Relaxed point defects in Ag2Ga2SeS3 (C2)

Each is one defect in a periodic cell, named by the atoms that it adds and removes. Nearby atoms may have rearranged, and its site needn't be the most stable one. Unless it was free, the lattice is the bulk crystal's, which may come from another functional.

Ti in place of one Ga atom (Ag12Ga11S18Se6Ti, charge +1), loosely relaxed in r2SCAN:
48
Lattice="3.2289 -8.6473 5.1321 3.2289 8.6473 5.1321 -5.5389 0 10.3587" pbc="T T T"
S 1.068 4.288 3.604
S 1.062 -1.575 3.67
Ag -0.774 -0.017 4.484
Se 3.219 1.226 5.141
Ag 1.292 -2.908 5.825
Ag 1.229 2.91 5.758
S -0.594 1.34 6.652
Ti 3.701 -5.887 7.112
Ga 3.675 -0.076 7.117
Ga 3.683 5.652 7.094
S 1.855 -1.313 7.738
S 1.826 4.448 7.689
S 1.81 -7.036 7.763
Ga 0.003 -0.101 8.341
Ga -0.087 -5.828 8.381
Ga -0.003 5.665 8.351
S -1.703 -1.551 8.823
S 4.271 1.365 8.803
S -1.726 4.23 8.834
Ag 2.398 2.899 9.623
Ag 2.425 -2.876 9.666
Ag -3.528 0.004 9.652
Se 0.464 -4.543 10.322
Se 0.431 1.222 10.307
Se 0.468 6.991 10.295
Ag -1.512 -2.886 10.987
Ag 4.495 0.032 10.974
Ag -1.557 2.848 11.003
S 2.657 -1.516 11.8
S 2.638 4.229 11.786
S -3.361 1.277 11.881
Ga 0.927 -5.865 12.28
Ga 0.921 -0.092 12.257
Ga 0.924 5.683 12.252
S -0.919 -7.075 12.904
S -0.9 -1.338 12.894
S -0.932 4.471 12.874
Ga -2.781 -5.88 13.47
Ga -2.704 5.75 13.53
Ga -2.721 -0.174 13.598
S 1.484 1.333 13.969
Ag -0.318 -2.855 14.833
Ag -0.352 2.899 14.773
Se -2.278 -4.585 15.469
Se -2.287 7.014 15.517
Ag 1.727 -0.001 16.128
S -0.138 -1.506 16.975
S -0.138 4.226 16.95

Ti in place of one Ga atom (Ag12Ga11S18Se6Ti, charge -1, atomic moments summing to 1.6 μB), loosely relaxed in r2SCAN:
48
Lattice="3.2289 -8.6473 5.1321 3.2289 8.6473 5.1321 -5.5389 0 10.3587" pbc="T T T"
S 1.076 -1.554 3.679
S 1.068 4.343 3.752
Ag -0.79 -0.005 4.485
Se 3.206 1.177 5.119
Ag 1.288 -2.961 5.806
Ag 1.274 2.896 5.803
S -0.586 1.35 6.661
Ti 3.706 -5.887 7.149
Ga 3.687 -0.096 7.088
Ga 3.691 5.712 7.093
S 1.838 -1.313 7.698
S 1.861 4.475 7.722
S 1.718 -7.124 7.776
Ga 0.013 -0.097 8.336
Ga -0.076 -5.918 8.371
Ga 0.005 5.659 8.351
S -1.698 -1.545 8.808
S 4.284 1.357 8.752
S -1.684 4.198 8.833
Ag -3.487 0.052 9.629
Ag 2.462 2.902 9.638
Ag 2.417 -2.831 9.658
Se 0.448 -4.553 10.299
Se 0.478 1.21 10.304
Se 0.46 6.982 10.305
Ag 4.469 0.046 10.938
Ag -1.514 -2.885 10.975
Ag -1.53 2.847 11.036
S 2.642 -1.527 11.816
S -3.274 1.23 11.842
S 2.615 4.217 11.818
Ga 0.916 -5.857 12.258
Ga 0.91 -0.108 12.272
Ga 0.911 5.666 12.259
S -0.934 -7.051 12.868
S -0.863 -1.389 12.909
S -0.954 4.51 12.884
Ga -2.782 -5.8 13.492
Ga -2.703 -0.17 13.509
Ga -2.773 5.733 13.611
S 1.401 1.338 13.977
Ag -0.298 -2.9 14.849
Ag -0.434 2.912 14.772
Se -2.279 -4.526 15.407
Se -2.262 7.076 15.525
Ag 1.715 -0.005 16.115
S -0.17 4.254 16.909
S -0.125 -1.521 16.997

Ti in place of one Ga atom (Ag12Ga11S18Se6Ti, atomic moments summing to 0.8 μB), loosely relaxed in r2SCAN:
48
Lattice="3.2289 -8.6473 5.1321 3.2289 8.6473 5.1321 -5.5389 0 10.3587" pbc="T T T"
S 1.067 -1.569 3.671
S 1.099 4.296 3.664
Ag -0.772 0 4.465
Se 3.208 1.197 5.133
Ag 1.283 -2.921 5.828
Ag 1.249 2.904 5.778
S -0.587 1.342 6.651
Ti 3.689 -5.895 7.128
Ga 3.686 -0.089 7.1
Ga 3.688 5.674 7.092
S 1.741 -7.068 7.749
S 1.856 -1.316 7.732
S 1.844 4.458 7.709
Ga 0.014 -0.096 8.339
Ga 0.003 5.665 8.349
Ga -0.088 -5.865 8.381
S -1.696 -1.543 8.821
S 4.28 1.365 8.769
S -1.705 4.217 8.836
Ag 2.431 2.898 9.635
Ag 2.432 -2.887 9.66
Ag -3.503 0.03 9.654
Se 0.449 -4.547 10.319
Se 0.453 1.217 10.308
Se 0.472 6.994 10.294
Ag 4.482 0.036 10.943
Ag -1.521 -2.881 10.992
Ag -1.545 2.855 11.023
S 2.649 -1.527 11.799
S 2.622 4.229 11.805
S -3.313 1.265 11.88
Ga 0.926 -5.863 12.273
Ga 0.916 -0.104 12.263
Ga 0.92 5.687 12.256
S -0.92 -7.067 12.889
S -0.882 -1.364 12.913
S -0.937 4.5 12.877
Ga -2.774 -5.841 13.479
Ga -2.717 -0.171 13.553
Ga -2.737 5.745 13.566
S 1.435 1.34 13.969
Ag -0.407 2.9 14.765
Ag -0.316 -2.89 14.856
Se -2.311 -4.563 15.439
Se -2.27 7.046 15.521
Ag 1.728 0.005 16.116
S -0.156 4.231 16.925
S -0.123 -1.509 16.983
